Relaxed structures: In(101) on Ta-ended TaN(10−12) (tungsten carbide structure)

The metal film is strained to fit the substrate, and the learned potential PET-MAD placed it. DFT then relaxed the substrate's upper half and the film's two nearest planes, with the rest of the film rigid.

The strained film alone (44 In atoms), relaxed in r2SCAN+rVV10:
44
Lattice="-2.6294 -5.2366 0 14.3287 -10.4732 0 0 0 29.6985" pbc="T T F"
In 5.657 -9.615 15.537
In 7.533 -12.152 15.582
In -1.634 -4.549 15.764
In 10.071 -13.605 15.94
In 3.634 -7.38 15.866
In 12.472 -11.563 15.984
In 1.038 -5.908 15.967
In 3.818 -4.147 15.952
In 0.981 -2.608 15.969
In 6.742 -6.819 16.069
In 8.78 -9.489 16.192
In 4.895 -9.766 18.617
In 10.69 -12.352 18.695
In 7.681 -11.213 18.709
In 13.513 -10.495 18.729
In 10.593 -9.201 18.688
In 2.184 -8.248 18.727
In 4.827 -6.328 18.7
In 2.001 -4.777 18.747
In -0.841 -3.342 18.712
In 7.639 -7.927 18.832
In 2.017 -1.485 18.751
In 12.185 -12.98 21.502
In 9.341 -11.552 21.502
In 6.497 -10.123 21.502
In 12.078 -9.647 21.502
In 3.653 -8.695 21.502
In 9.234 -8.219 21.502
In 0.808 -7.267 21.502
In 6.389 -6.791 21.502
In 3.545 -5.363 21.502
In 0.701 -3.935 21.502
In 0.593 -0.602 21.502
In 11.394 -14.556 24.201
In 8.55 -13.127 24.201
In 11.287 -11.223 24.201
In 8.442 -9.795 24.201
In 5.598 -8.367 24.201
In 2.754 -6.939 24.201
In 8.335 -6.463 24.201
In -0.091 -5.511 24.201
In 5.491 -5.035 24.201
In 2.646 -3.606 24.201
In -0.198 -2.178 24.201

The substrate's slab alone (42 N and 42 Ta atoms), relaxed in r2SCAN+rVV10:
84
Lattice="-2.6294 -5.2366 0 14.3287 -10.4732 0 0 0 29.6985" pbc="T T F"
N 11.866 -14.154 5.5
N 6.652 -11.536 5.5
N 13.181 -11.536 5.5
N 7.967 -8.918 5.5
N 2.752 -6.3 5.5
N 4.067 -3.681 5.5
Ta 11.663 -12.413 6.269
Ta 6.448 -9.795 6.269
Ta 12.977 -9.795 6.269
Ta 1.234 -7.176 6.269
Ta 7.763 -7.176 6.269
Ta 2.548 -4.558 6.269
N 9.792 -11.473 6.782
N 4.577 -8.855 6.782
N 11.107 -8.855 6.782
N -0.637 -6.237 6.782
N 5.892 -6.237 6.782
N 0.678 -3.619 6.782
Ta 7.873 -12.149 7.394
Ta 9.188 -9.531 7.394
Ta 3.973 -6.913 7.394
Ta -1.241 -4.294 7.394
Ta 5.288 -4.294 7.394
Ta 0.074 -1.676 7.394
N 11.086 -13.762 8.01
N 5.872 -11.144 8.01
N 12.401 -11.144 8.01
N 7.186 -8.526 8.01
N 1.972 -5.907 8.01
N 3.287 -3.289 8.01
Ta 10.462 -11.81 8.775
Ta 5.247 -9.191 8.775
Ta 11.776 -9.191 8.775
Ta 0.033 -6.573 8.775
Ta 6.562 -6.573 8.775
Ta 1.347 -3.955 8.775
N 8.523 -10.837 9.154
N 3.309 -8.218 9.154
N 9.838 -8.218 9.154
N -1.906 -5.6 9.154
N 4.624 -5.6 9.154
N -0.591 -2.982 9.154
Ta 11.795 -14.118 10
Ta 6.581 -11.5 10
Ta 13.11 -11.5 10
Ta 7.895 -8.882 10
Ta 2.681 -6.264 10
Ta 3.995 -3.645 10
N 9.851 -13.142 10.458
N 4.637 -10.524 10.458
N 11.166 -10.524 10.458
N 5.951 -7.906 10.458
N 0.737 -5.287 10.458
N 2.052 -2.669 10.458
Ta 9.217 -11.185 11.258
Ta 4.003 -8.566 11.258
Ta 10.532 -8.566 11.258
Ta -1.212 -5.948 11.258
Ta 5.318 -5.948 11.258
Ta 0.103 -3.33 11.258
N 12.486 -12.827 11.678
N 7.272 -10.209 11.678
N 13.801 -10.209 11.678
N 2.057 -7.59 11.678
N 8.586 -7.59 11.678
N 3.372 -4.972 11.678
Ta 10.526 -13.481 12.566
Ta 5.312 -10.863 12.566
Ta 11.841 -10.863 12.566
Ta 6.627 -8.245 12.566
Ta 1.412 -5.626 12.566
Ta 2.727 -3.008 12.566
N 8.559 -12.493 12.856
N 9.873 -9.875 12.856
N 4.659 -7.256 12.856
N -0.556 -4.638 12.856
N 5.974 -4.638 12.856
N 0.759 -2.02 12.856
Ta 7.908 -10.53 13.657
Ta 2.694 -7.911 13.657
Ta 9.223 -7.911 13.657
Ta -2.521 -5.293 13.657
Ta 4.008 -5.293 13.657
Ta -1.206 -2.675 13.657

The strained film alone (44 In atoms), relaxed in r2SCAN+rVV10:
44
Lattice="-2.6294 -5.2366 0 14.3287 -10.4732 0 0 0 29.6985" pbc="T T F"
In 9.682 -13.911 15.846
In 12.419 -12.006 15.846
In 9.575 -10.578 15.846
In 6.731 -9.15 15.846
In 3.886 -7.722 15.846
In 9.467 -7.246 15.846
In 1.042 -6.294 15.846
In 6.623 -5.818 15.846
In -1.802 -4.866 15.846
In 3.779 -4.39 15.846
In 0.935 -2.961 15.846
In 11.639 -13.559 18.579
In 8.795 -12.131 18.579
In 5.951 -10.703 18.579
In 11.532 -10.227 18.579
In 3.107 -9.275 18.579
In 8.688 -8.799 18.579
In 5.844 -7.371 18.579
In 2.999 -5.943 18.579
In 0.155 -4.514 18.579
In 2.892 -2.61 18.579
In 0.048 -1.182 18.579
In 10.71 -11.89 21.258
In 7.865 -10.462 21.258
In 13.446 -9.986 21.258
In 5.021 -9.034 21.258
In 10.602 -8.558 21.258
In 2.177 -7.606 21.258
In 7.758 -7.13 21.258
In -0.667 -6.178 21.258
In 4.914 -5.702 21.258
In 2.069 -4.274 21.258
In -0.775 -2.845 21.258
In 9.918 -13.466 23.958
In 7.074 -12.038 23.958
In 12.655 -11.562 23.958
In 9.811 -10.134 23.958
In 6.967 -8.706 23.958
In 4.122 -7.278 23.958
In 1.278 -5.849 23.958
In 6.859 -5.373 23.958
In -1.566 -4.421 23.958
In 4.015 -3.945 23.958
In 1.171 -2.517 23.958
